Relaxed surfaces of Y2TiNaClO5 (P4/nmm)

Miller indices refer to the conventional cell with roughly a = 3.8 Å, c = 19.6 Å. A slab's termination, or an adsorbate's site, needn't be the most stable one. Unless it was free, the lattice is the bulk crystal's, which may come from another functional.

A (001) slab (2 Cl, 2 Na, 10 O, 2 Ti and 4 Y atoms), relaxed in r2SCAN+rVV10:
20
Lattice="3.7983 0 0 0 3.7983 0 0 0 32.701" pbc="T T F"
Cl 0.95 0.95 7.553
Y 2.849 2.849 9.02
O 2.849 0.95 10.171
O 0.95 2.849 10.171
Y 0.95 0.95 11.329
O 2.849 0.95 12.999
O 0.95 2.849 12.999
Ti 2.849 2.849 13.499
Na 0.95 0.95 15.214
O 2.849 2.849 15.222
O 0.95 0.95 17.479
Na 2.849 2.849 17.487
Ti 0.95 0.95 19.202
O 2.849 0.95 19.702
O 0.95 2.849 19.702
Y 2.849 2.849 21.372
O 2.849 0.95 22.53
O 0.95 2.849 22.53
Y 0.95 0.95 23.681
Cl 2.849 2.849 25.148

A (102) slab (6 Cl, 6 Na, 30 O, 6 Ti and 12 Y atoms), relaxed in r2SCAN+rVV10:
60
Lattice="3.7983 0 0 0 20.6881 0 0 0 26.5915" pbc="T T F"
O 2.849 5.283 7.597
Ti 0.95 5.683 8.071
O 0.95 1.983 8.334
Cl 0.95 18.372 8.439
Y 2.849 2.98 8.832
O 0.95 7.194 8.859
O 0.95 15.247 9.195
O 0.95 4.511 9.444
Na 0.95 9.353 9.603
Y 2.849 16.253 9.68
Y 0.95 0.22 9.774
O 2.849 1.257 10.138
O 2.849 11.881 10.236
Na 2.849 6.802 10.412
Y 0.95 13.448 10.575
O 2.849 9.02 10.991
O 2.849 14.559 11.034
O 2.849 3.926 11.125
Cl 2.849 19.038 11.058
Ti 0.95 4.383 11.453
Ti 2.849 10.687 11.616
O 0.95 10.99 11.95
O 0.95 0.637 11.962
O 0.95 6.014 12.061
Cl 0.95 16.743 12.071
Y 2.849 1.719 12.406
Na 0.95 8.288 12.74
O 0.95 13.718 12.778
O 0.95 3.238 12.911
Y 2.849 14.833 13.238
Y 0.95 19.57 13.354
O 2.849 10.477 13.68
O 2.849 20.684 13.813
Na 2.849 5.426 13.852
Y 0.95 11.996 14.185
O 2.849 7.701 14.53
Cl 2.849 17.66 14.521
O 2.849 2.724 14.642
O 2.849 13.078 14.63
Ti 0.95 3.027 14.975
Ti 2.849 9.331 15.139
O 0.95 9.789 15.466
Cl 0.95 15.365 15.534
O 0.95 4.694 15.601
O 0.95 19.843 15.557
Y 2.849 0.267 16.017
Na 0.95 6.912 16.18
O 0.95 1.833 16.355
O 0.95 12.458 16.454
Y 2.849 13.495 16.817
Y 0.95 18.149 16.912
Na 2.849 4.361 16.988
O 2.849 9.204 17.148
O 2.849 19.155 17.397
O 2.849 6.52 17.732
Y 0.95 10.735 17.759
Cl 2.849 16.03 18.153
O 2.849 11.731 18.258
Ti 2.849 8.032 18.521
O 0.95 8.431 18.995

A (100) slab (6 Cl, 6 Na, 30 O, 6 Ti and 12 Y atoms), relaxed in r2SCAN+rVV10:
60
Lattice="3.7983 0 0 0 19.2429 0 0 0 24.7958" pbc="T T F"
Cl 0.95 0.826 7.373
O 2.849 3.783 7.5
O 2.849 16.296 7.517
O 2.849 12.939 7.591
Y 0.95 4.837 7.751
O 2.849 6.567 7.828
Y 0.95 17.302 7.849
Ti 0.95 12.488 7.924
Na 0.95 8.54 8.137
O 0.95 10.815 8.263
Y 2.849 2.331 9.182
O 0.95 3.426 9.385
Y 2.849 14.897 9.442
Ti 2.849 6.78 9.646
O 0.95 13.301 9.557
O 0.95 16.038 9.558
Cl 2.849 18.512 9.629
O 0.95 6.215 9.679
Na 2.849 10.752 9.805
O 2.849 8.507 9.889
O 2.849 3.282 11.297
Cl 0.95 0.9 11.449
Y 0.95 4.461 11.408
O 2.849 13.074 11.361
O 2.849 6.018 11.527
O 0.95 10.898 11.529
Ti 0.95 12.638 11.492
O 2.849 15.892 11.456
Na 0.95 8.578 11.556
Y 0.95 17.094 11.602
Y 2.849 2.149 13.194
Na 2.849 10.665 13.24
O 0.95 3.351 13.34
Ti 2.849 6.605 13.304
O 2.849 8.344 13.267
O 0.95 13.225 13.269
Cl 2.849 18.343 13.347
O 0.95 6.169 13.435
Y 2.849 14.782 13.388
O 0.95 15.961 13.499
O 0.95 10.736 14.907
Na 0.95 8.491 14.991
Ti 0.95 12.463 15.149
O 2.849 13.028 15.117
Cl 0.95 0.731 15.167
O 2.849 3.204 15.238
O 2.849 5.942 15.238
Y 0.95 4.346 15.354
O 2.849 15.817 15.411
Y 0.95 16.912 15.614
O 2.849 8.428 16.532
Na 2.849 10.702 16.658
Y 2.849 1.941 16.947
Ti 2.849 6.755 16.871
O 0.95 12.676 16.967
Y 2.849 14.406 17.045
O 0.95 6.304 17.205
O 0.95 2.947 17.278
O 0.95 15.46 17.295
Cl 2.849 18.417 17.423

A (203) slab (12 Cl, 12 Na, 60 O, 12 Ti and 24 Y atoms), relaxed in r2SCAN+rVV10 with the first 52 atoms held:
120
Lattice="3.7983 0 0 0 40.1373 0 0 0 28.1274" pbc="T T F"
Y 0.95 33.295 11.846
O 0.95 6.797 11.923
Na 2.849 26.856 11.92
Y 0.95 20.376 11.982
O 0.95 14.339 12.175
O 2.849 34.408 12.175
O 0.95 1.416 12.31
O 2.849 21.485 12.31
Y 2.849 15.448 12.504
Y 2.849 2.528 12.64
Na 0.95 8.968 12.565
O 2.849 29.027 12.563
Cl 0.95 36.828 12.892
O 0.95 4.128 13.113
O 2.849 24.196 13.113
Ti 2.849 30.678 13.051
O 2.849 11.088 13.193
O 0.95 31.157 13.193
Ti 0.95 24.676 13.255
Cl 2.849 18.525 13.415
Na 2.849 6.248 13.741
Y 0.95 12.688 13.667
O 0.95 26.327 13.744
Y 0.95 39.905 13.803
O 2.849 13.8 13.996
O 0.95 33.869 13.996
O 2.849 0.877 14.131
O 0.95 20.946 14.131
Y 2.849 34.978 14.325
O 2.849 8.419 14.384
Na 0.95 28.497 14.386
Y 2.849 22.058 14.461
Cl 0.95 16.22 14.713
O 2.849 3.589 14.934
Ti 2.849 10.07 14.872
O 0.95 23.657 14.934
O 0.95 10.549 15.014
O 2.849 30.618 15.014
Ti 0.95 4.068 15.076
Cl 2.849 38.055 15.236
Y 0.95 32.217 15.488
O 0.95 5.719 15.565
Y 0.95 19.297 15.624
Na 2.849 25.778 15.562
O 0.95 13.261 15.817
O 2.849 33.329 15.817
O 0.95 0.338 15.952
O 2.849 20.406 15.952
Y 2.849 14.37 16.146
Na 0.95 7.889 16.207
O 2.849 27.948 16.205
Y 2.849 1.45 16.282
O 2.849 5.566 7.583
Ti 0.95 6.018 8.011
O 0.95 15.752 8.49
O 0.95 2.372 8.582
O 0.95 7.6 8.632
Y 2.849 3.396 8.988
Y 2.849 16.637 9.078
Na 0.95 9.831 9.249
Cl 0.95 38.192 9.174
O 2.849 25.237 9.356
O 0.95 4.993 9.507
Cl 2.849 19.398 9.617
O 2.849 12.318 9.67
Ti 0.95 25.698 9.751
Y 0.95 13.822 10.004
Y 0.95 0.723 10.187
Na 2.849 7.362 10.223
O 0.95 27.289 10.338
O 0.95 35.008 10.272
O 2.849 1.812 10.444
O 2.849 14.957 10.364
O 0.95 22.11 10.485
O 2.849 9.556 10.641
Y 2.849 36.008 10.677
Y 2.849 23.062 10.83
Na 0.95 29.543 11.037
Ti 2.849 11.241 11.175
Cl 0.95 17.28 11.223
O 2.849 4.606 11.255
O 0.95 24.734 11.298
O 0.95 11.655 11.417
Ti 0.95 5.108 11.501
O 2.849 31.694 11.493
Cl 2.849 39.124 11.674
Cl 0.95 35.759 16.453
O 0.95 3.052 16.634
Ti 2.849 29.637 16.626
O 2.849 23.091 16.711
O 2.849 10.011 16.83
Cl 2.849 17.465 16.904
O 0.95 30.139 16.872
Ti 0.95 23.505 16.952
Na 2.849 5.202 17.09
Y 0.95 11.683 17.298
O 0.95 25.189 17.486
Y 0.95 38.875 17.45
O 2.849 12.635 17.642
O 0.95 32.933 17.683
O 2.849 7.457 17.79
O 0.95 19.789 17.764
Na 0.95 27.384 17.904
Y 2.849 34.022 17.941
O 2.849 39.875 17.855
Y 2.849 20.923 18.123
Ti 2.849 9.048 18.376
Cl 0.95 15.348 18.51
O 0.95 22.427 18.458
O 2.849 29.753 18.621
O 0.95 9.508 18.771
Na 2.849 24.915 18.878
Y 0.95 18.109 19.049
Cl 2.849 36.691 18.954
Y 0.95 31.349 19.139
O 2.849 27.146 19.496
O 2.849 32.373 19.545
O 2.849 18.993 19.637
Ti 2.849 28.727 20.117
O 0.95 29.179 20.545

A (101) slab (6 Cl, 6 Na, 30 O, 6 Ti and 12 Y atoms), relaxed in r2SCAN+rVV10 with the first 20 atoms held:
60
Lattice="3.7983 0 0 0 19.6142 0 0 0 25.9503" pbc="T T F"
O 2.849 4.499 11.395
O 0.95 14.212 11.376
Ti 0.95 4.989 11.492
Y 2.849 15.347 11.6
O 0.95 6.679 11.825
Cl 2.849 18.495 12.222
Na 0.95 8.9 12.264
O 0.95 1.357 12.711
O 2.849 11.069 12.692
Y 2.849 2.495 12.935
Y 0.95 12.706 13.015
O 2.849 13.844 13.24
O 0.95 4.132 13.258
Na 2.849 6.301 13.687
Cl 0.95 16.32 13.728
O 2.849 8.522 14.125
Y 0.95 19.468 14.35
Ti 2.849 10.211 14.458
O 2.849 0.989 14.574
O 0.95 10.702 14.555
O 2.849 5.194 7.559
O 0.95 15.262 7.566
Ti 0.95 5.68 7.923
Y 2.849 16.193 8.069
Cl 2.849 19.021 8.32
O 0.95 7.315 8.374
O 0.95 2.191 8.899
Na 0.95 9.554 8.854
O 2.849 11.951 9.064
Y 2.849 3.168 9.207
Y 0.95 13.489 9.268
O 0.95 4.848 9.54
O 2.849 14.65 9.51
Na 2.849 7.11 10.026
Cl 0.95 17.059 10.126
O 2.849 9.317 10.307
Y 0.95 0.585 10.49
Ti 2.849 11.037 10.677
O 2.849 1.69 10.784
O 0.95 11.481 10.875
O 2.849 3.72 15.075
O 0.95 13.511 15.166
Ti 0.95 4.163 15.273
Y 2.849 14.616 15.46
O 0.95 5.884 15.643
Cl 2.849 17.756 15.825
Na 0.95 8.091 15.925
O 0.95 0.551 16.44
O 2.849 10.353 16.41
Y 2.849 1.712 16.682
Y 0.95 12.033 16.743
O 0.95 3.25 16.887
Na 2.849 5.647 17.096
O 2.849 13.01 17.051
O 2.849 7.886 17.576
Cl 0.95 15.794 17.63
Y 0.95 18.622 17.881
Ti 2.849 9.52 18.027
O 0.95 10.007 18.391
O 2.849 19.553 18.384

A (103) slab (8 Cl, 8 Na, 40 O, 8 Ti and 16 Y atoms), relaxed in r2SCAN+rVV10 with the first 40 atoms held:
80
Lattice="3.7983 0 0 0 22.3637 0 0 0 30.1512" pbc="T T F"
Y 0.95 12.111 11.912
O 0.95 4.89 12.05
Y 0.95 19.978 12.156
Ti 2.849 9.279 12.442
O 2.849 13.109 12.503
O 0.95 2.011 12.552
O 0.95 9.708 12.696
O 2.849 20.973 12.746
Cl 2.849 17.834 13.094
Na 0.95 6.838 13.204
Na 2.849 3.914 13.679
Cl 0.95 15.281 13.789
O 0.95 12.142 14.137
O 2.849 1.043 14.187
O 2.849 8.741 14.331
Ti 0.95 1.473 14.441
O 0.95 20.006 14.38
Y 2.849 13.137 14.727
O 2.849 5.861 14.833
Y 2.849 21.004 14.971
Y 0.95 10.176 15.18
O 0.95 2.955 15.319
Y 0.95 18.043 15.424
Ti 2.849 7.343 15.71
O 0.95 0.075 15.821
O 2.849 11.174 15.771
O 0.95 7.773 15.965
O 2.849 19.038 16.014
Cl 2.849 15.899 16.362
Na 0.95 4.903 16.472
Na 2.849 1.978 16.948
Cl 0.95 13.346 17.058
O 0.95 10.206 17.406
O 2.849 21.471 17.455
O 2.849 6.805 17.599
O 0.95 18.07 17.648
Ti 0.95 21.901 17.709
Y 2.849 11.202 17.995
O 2.849 3.926 18.101
Y 2.849 19.068 18.239
O 2.849 4.983 7.571
Cl 2.849 20.583 7.568
O 0.95 1.764 7.707
Ti 0.95 5.334 8.071
Y 2.849 2.61 8.405
Y 0.95 22.135 8.694
O 0.95 6.713 9.039
O 0.95 3.991 9.316
O 2.849 0.712 9.434
Na 0.95 8.715 10.239
Cl 0.95 17.966 10.368
Na 2.849 5.868 10.502
O 0.95 14.226 10.833
O 2.849 3.023 10.888
O 0.95 21.868 10.957
Ti 0.95 3.398 11.216
O 2.849 10.652 11.173
Y 2.849 15.041 11.491
O 2.849 7.757 11.576
Y 2.849 0.537 11.651
Y 0.95 8.279 18.5
O 0.95 1.059 18.575
Y 0.95 16.139 18.66
Ti 2.849 5.418 18.935
O 0.95 20.528 18.979
O 2.849 9.312 19.194
O 0.95 5.793 19.263
O 2.849 16.954 19.318
Na 0.95 2.948 19.649
Cl 2.849 13.214 19.783
Na 2.849 0.101 19.912
O 0.95 8.105 20.717
O 2.849 4.825 20.835
O 2.849 2.104 21.112
Y 2.849 9.045 21.457
Y 0.95 6.207 21.746
Ti 2.849 3.483 22.08
O 2.849 7.052 22.444
O 0.95 3.833 22.58
Cl 0.95 10.597 22.583
